Relaxed structures: Im-3m Nb(110) on Fm-3m CdF2(110)

8 cells of Nb(110) on 3 of CdF2(110), with [001] along [1-1-2]; the film is strained by +0.0% and +0.0% in the plane and +0.2% along its normal. The learned potential PET-MAD placed the film on the substrate, for up to three pairs of terminations. DFT then relaxed up to 6 Å on each side of the interface, with the rest of the substrate held and the rest of the film rigid, and the same atoms of each slab alone.

The interface (Cd30F60Nb40), relaxed in r2SCAN+rVV10:
130
Lattice="3.8031 5.3784 0 -7.6063 5.3784 0 0 0 43.2" pbc="T T F"
F 0.003 1.417 7.274
F -3.805 3.964 7.268
F -0.002 3.964 7.268
F -3.8 6.795 7.274
F 0.003 6.795 7.274
F -3.805 9.342 7.268
Cd -1.9 2.69 7.465
Cd 1.903 2.69 7.465
Cd -1.9 8.069 7.465
Cd -3.804 5.378 9.115
Cd -0.001 5.378 9.115
Cd 3.802 5.378 9.115
F -5.705 6.697 9.247
F -1.901 6.697 9.247
F 1.902 6.697 9.247
F -5.707 4.059 9.25
F -1.903 4.059 9.25
F 1.9 4.059 9.25
F -0.001 1.342 11.095
Cd -1.903 2.689 11.131
Cd 1.901 2.689 11.131
F -3.805 4.034 11.095
F -0.002 4.034 11.095
F -3.804 6.721 11.095
F -0.001 6.721 11.095
Cd -1.903 8.067 11.131
F -3.805 9.412 11.095
Cd 0 0 12.996
F -1.902 1.345 12.996
F -5.705 4.034 12.996
F -1.902 4.034 12.996
F 1.902 4.034 12.996
Cd -3.803 5.378 12.996
Cd 0 5.378 12.996
F -5.705 6.723 12.996
F -1.902 6.723 12.996
F 0 1.345 14.898
Cd -1.902 2.689 14.898
Cd 1.902 2.689 14.898
F -3.803 4.034 14.898
F 0 4.034 14.898
F -3.803 6.723 14.898
F 0 6.723 14.898
Cd -1.902 8.068 14.898
F -3.803 9.412 14.898
Cd 0 0 16.799
F -1.902 1.345 16.799
F -5.705 4.034 16.799
F -1.902 4.034 16.799
F 1.902 4.034 16.799
Cd -3.803 5.378 16.799
Cd 0 5.378 16.799
F -5.705 6.723 16.799
F -1.902 6.723 16.799
F 0 1.345 18.701
Cd -1.902 2.689 18.701
Cd 1.902 2.689 18.701
F -3.803 4.034 18.701
F 0 4.034 18.701
F -3.803 6.723 18.701
F 0 6.723 18.701
Cd -1.902 8.068 18.701
F -3.803 9.412 18.701
F -1.937 4.032 20.611
F -5.687 4.069 20.592
Cd 0.002 5.347 20.561
Cd -7.595 5.387 20.581
Cd -3.8 5.406 20.577
F -1.896 6.719 20.572
F 1.923 6.7 20.604
F 1.92 4.023 20.706
F -5.698 6.747 20.689
F -0.015 6.76 22.413
Cd -1.867 8.103 22.412
Cd -1.92 2.67 22.453
F -3.673 6.745 22.543
F -0.023 1.389 22.559
F -3.821 4.038 22.59
F -0.129 4.058 22.56
Cd -5.67 8.08 22.598
F -3.677 9.44 22.584
Cd 0.014 0.086 24.341
Cd -3.209 5.359 24.314
Cd -0.333 5.549 24.287
F 1.814 4.187 24.354
F -5.455 6.738 24.509
F -2.32 1.837 24.614
F -5.221 3.923 25.109
F -0.048 2.95 25.337
F -3.432 7.907 25.326
Nb 1.724 4.191 26.553
Nb -4.927 6.85 26.622
Nb -2.016 6.755 26.711
Nb 0.855 6.822 26.667
Nb -2.998 9.499 26.746
Nb -0.143 1.446 26.838
Nb -1.136 4.194 26.791
Nb -3.957 4.154 26.851
Nb -2.046 2.79 29.042
Nb 0.822 2.802 29.02
Nb -5.846 5.5 29.043
Nb -2.99 5.518 29.05
Nb -0.14 5.477 29.026
Nb 2.698 5.461 29.033
Nb -3.971 8.19 29.009
Nb -1.088 8.16 29.035
Nb -0.143 1.453 31.349
Nb -3.946 4.143 31.349
Nb -1.094 4.143 31.349
Nb 1.759 4.143 31.349
Nb -4.897 6.832 31.349
Nb -2.045 6.832 31.349
Nb 0.808 6.832 31.349
Nb -2.995 9.521 31.349
Nb -2.047 2.797 33.697
Nb 0.806 2.797 33.697
Nb -5.85 5.486 33.697
Nb -2.998 5.486 33.697
Nb -0.145 5.486 33.697
Nb 2.707 5.486 33.697
Nb -3.948 8.175 33.697
Nb -1.096 8.175 33.697
Nb -0.146 1.45 35.924
Nb -3.949 4.139 35.924
Nb -1.096 4.139 35.924
Nb 1.756 4.139 35.924
Nb -4.899 6.828 35.924
Nb -2.047 6.828 35.924
Nb 0.805 6.828 35.924
Nb -2.998 9.517 35.924

The strained slab of Im-3m Nb(110) alone (Nb40), relaxed in r2SCAN+rVV10:
40
Lattice="3.8031 5.3784 0 -7.6063 5.3784 0 0 0 22.4" pbc="T T F"
Nb -0.109 1.455 6.628
Nb -3.912 4.144 6.628
Nb -1.06 4.144 6.628
Nb 1.793 4.144 6.628
Nb -4.863 6.833 6.628
Nb -2.011 6.833 6.628
Nb 0.842 6.833 6.628
Nb -2.961 9.523 6.628
Nb -2.01 2.802 8.854
Nb 0.842 2.802 8.854
Nb -5.813 5.491 8.854
Nb -2.961 5.491 8.854
Nb -0.109 5.491 8.854
Nb 2.744 5.491 8.854
Nb -3.912 8.18 8.854
Nb -1.059 8.18 8.854
Nb -0.107 1.458 11.198
Nb -3.91 4.147 11.198
Nb -1.058 4.147 11.198
Nb 1.795 4.147 11.198
Nb -4.861 6.836 11.198
Nb -2.008 6.836 11.198
Nb 0.844 6.836 11.198
Nb -2.959 9.526 11.198
Nb -2.01 2.801 13.546
Nb 0.842 2.801 13.546
Nb -5.814 5.49 13.546
Nb -2.961 5.49 13.546
Nb -0.109 5.49 13.546
Nb 2.744 5.49 13.546
Nb -3.912 8.18 13.546
Nb -1.06 8.18 13.546
Nb -0.109 1.454 15.772
Nb -3.912 4.143 15.772
Nb -1.06 4.143 15.772
Nb 1.792 4.143 15.772
Nb -4.863 6.832 15.772
Nb -2.011 6.832 15.772
Nb 0.842 6.833 15.772
Nb -2.962 9.522 15.772
